Relaxed structures: P63/mmc Zr(0001) on P42/nmc HfO2(101)

8 cells of Zr(0001) on 3 of HfO2(101), with [11-20] along [10-1]; the film is strained by −3.2% and −4.6% in the plane and +2.8% along its normal. The learned potential PET-MAD placed the film on the substrate, for up to three pairs of terminations. DFT then relaxed up to 6 Å on each side of the interface, with the rest of the substrate held and the rest of the film rigid, and the same atoms of each slab alone.

The interface (Hf42O84Zr40), relaxed in r2SCAN+rVV10:
166
Lattice="0 6.265 0 -10.6927 0 0 0 0 44.8" pbc="T T F"
O -8.926 5.683 6.554
O -5.362 5.683 6.554
O -1.798 5.683 6.554
O -7.128 2.238 6.757
O -3.564 2.238 6.757
O 0 2.238 6.757
Hf -8.917 1.302 7.388
Hf -5.352 1.302 7.388
Hf -1.788 1.302 7.388
Hf -10.681 4.524 7.485
Hf -7.116 4.524 7.485
Hf -3.552 4.524 7.485
O -8.907 3.644 8.069
O -5.343 3.644 8.069
O -1.778 3.644 8.069
O -7.134 0.114 8.314
O -3.57 0.114 8.314
O -0.006 0.114 8.314
O -8.915 1.509 9.456
O -5.35 1.509 9.456
O -1.786 1.509 9.456
O -10.691 4.261 9.718
O -7.126 4.261 9.718
O -3.562 4.261 9.718
Hf -8.911 3.38 10.314
Hf -5.347 3.38 10.314
Hf -1.783 3.38 10.314
Hf -10.692 0.277 10.358
Hf -7.127 0.277 10.358
Hf -3.563 0.277 10.358
O -8.91 5.679 10.941
O -5.346 5.679 10.941
O -1.782 5.679 10.941
O -7.128 2.149 11.209
O -3.564 2.149 11.209
O 0 2.149 11.209
O -8.911 3.565 12.399
O -5.346 3.565 12.399
O -1.782 3.565 12.399
O -7.128 0.022 12.683
O -3.564 0.022 12.683
O 0 0.022 12.683
Hf -7.128 2.3 13.273
Hf -3.564 2.3 13.273
Hf 0 2.3 13.273
Hf -8.911 5.433 13.273
Hf -5.346 5.433 13.273
Hf -1.782 5.433 13.273
O -8.911 1.446 13.864
O -5.346 1.446 13.864
O -1.782 1.446 13.864
O -7.128 4.168 14.148
O -3.564 4.168 14.148
O 0 4.168 14.148
O -8.911 5.593 15.33
O -5.346 5.593 15.33
O -1.782 5.593 15.33
O -7.128 2.05 15.614
O -3.564 2.05 15.614
O 0 2.05 15.614
Hf -8.911 1.196 16.205
Hf -5.346 1.196 16.205
Hf -1.782 1.196 16.205
Hf -7.128 4.328 16.205
Hf -3.564 4.328 16.205
Hf 0 4.328 16.205
O -8.911 3.474 16.795
O -5.346 3.474 16.795
O -1.782 3.474 16.795
O -7.128 6.196 17.079
O -3.564 6.196 17.079
O 0 6.196 17.079
O -8.911 1.356 18.261
O -5.346 1.356 18.261
O -1.782 1.356 18.261
O -7.128 4.077 18.545
O -3.564 4.077 18.545
O 0 4.077 18.545
Hf -7.128 0.091 19.136
Hf -3.564 0.091 19.136
Hf 0 0.091 19.136
Hf -8.911 3.223 19.136
Hf -5.346 3.223 19.136
Hf -1.782 3.223 19.136
O -8.911 5.502 19.727
O -5.346 5.502 19.727
O -1.782 5.502 19.727
O -7.128 1.959 20.011
O -3.564 1.959 20.011
O 0 1.959 20.011
O -5.401 3.335 21.177
O -8.91 3.395 21.192
O -1.696 3.432 21.218
O -10.6 6.136 21.547
O -7.136 6.12 21.523
O -3.628 6.074 21.494
Hf -7.158 2.099 22.021
Hf -5.371 5.169 22.033
Hf -3.571 2.066 22.073
Hf -0.028 2.19 22.09
Hf -1.729 5.319 22.09
Hf -8.878 5.21 22.241
O -1.812 1.18 22.422
O -5.385 1.299 22.817
O -8.905 1.448 22.849
O -3.61 3.946 22.87
O -7.163 3.868 22.996
O -10.575 4.082 23.055
O -5.366 5.251 24.107
O -1.868 5.278 24.202
O -8.422 5.679 24.219
O -0.332 1.922 24.338
O -3.448 1.959 24.49
Hf -3.642 4.129 24.915
Hf -5.198 0.854 24.959
Hf -9.131 1.212 25.047
O -6.947 1.999 25.049
Hf -7.144 4.239 25.105
Hf -0.292 3.985 25.169
Hf -1.807 0.823 25.352
O -9.048 3.363 25.396
O -10.569 5.944 25.844
O -3.651 5.989 25.884
O -5.215 3.641 26.211
O -2.097 3.6 26.301
O -6.633 6.008 26.285
Zr -6.571 1.813 27.338
Zr -9.07 3.155 27.661
Zr -9.216 0.109 27.896
Zr -3.835 3.165 27.942
Zr -3.672 0.316 27.991
Zr -1.091 5.011 27.967
Zr -1.088 1.981 28.053
Zr -6.473 4.832 28.052
Zr -5.698 0.286 30.379
Zr -8.296 1.776 30.371
Zr -5.658 3.264 30.477
Zr -0.281 3.431 30.539
Zr -3.034 4.846 30.455
Zr -0.313 0.281 30.558
Zr -8.41 4.918 30.558
Zr -2.971 1.808 30.662
Zr -9.161 0.201 33.235
Zr -3.815 0.201 33.235
Zr -6.488 1.767 33.235
Zr -1.142 1.767 33.235
Zr -9.161 3.333 33.235
Zr -3.815 3.333 33.235
Zr -6.488 4.9 33.235
Zr -1.142 4.9 33.235
Zr -5.634 0.196 35.89
Zr -0.288 0.196 35.89
Zr -8.307 1.762 35.89
Zr -2.961 1.762 35.89
Zr -5.634 3.329 35.89
Zr -0.288 3.329 35.89
Zr -8.307 4.895 35.89
Zr -2.961 4.895 35.89
Zr -9.116 0.199 38.369
Zr -3.77 0.199 38.369
Zr -6.443 1.765 38.369
Zr -1.097 1.765 38.369
Zr -9.116 3.331 38.369
Zr -3.77 3.331 38.369
Zr -6.443 4.898 38.369
Zr -1.097 4.898 38.369

The strained slab of P63/mmc Zr(0001) alone (Zr40), relaxed in r2SCAN+rVV10:
40
Lattice="0 6.265 0 -10.6927 0 0 0 0 24" pbc="T T F"
Zr -6.309 1.887 6.778
Zr -0.974 1.89 6.773
Zr -3.595 3.407 7.011
Zr -8.931 0.35 7.063
Zr -3.588 0.354 7.071
Zr -8.943 3.406 7.055
Zr -6.3 4.999 7.086
Zr -0.962 5.003 7.083
Zr -5.478 0.366 9.465
Zr -0.129 0.37 9.45
Zr -8.06 1.889 9.532
Zr -2.718 1.895 9.528
Zr -5.453 3.386 9.464
Zr -0.116 3.391 9.473
Zr -8.189 5.013 9.566
Zr -2.85 5.004 9.561
Zr -8.953 0.317 12.225
Zr -3.606 0.317 12.225
Zr -6.28 1.884 12.225
Zr -0.933 1.884 12.225
Zr -8.953 3.45 12.225
Zr -3.606 3.45 12.225
Zr -6.28 5.016 12.225
Zr -0.933 5.016 12.225
Zr -5.425 0.313 14.88
Zr -0.079 0.313 14.88
Zr -8.098 1.879 14.88
Zr -2.752 1.879 14.88
Zr -5.425 3.445 14.88
Zr -0.079 3.445 14.88
Zr -8.098 5.011 14.88
Zr -2.752 5.011 14.88
Zr -8.908 0.315 17.359
Zr -3.561 0.315 17.359
Zr -6.235 1.882 17.359
Zr -0.888 1.882 17.359
Zr -8.908 3.448 17.359
Zr -3.561 3.448 17.359
Zr -6.235 5.014 17.359
Zr -0.888 5.014 17.359
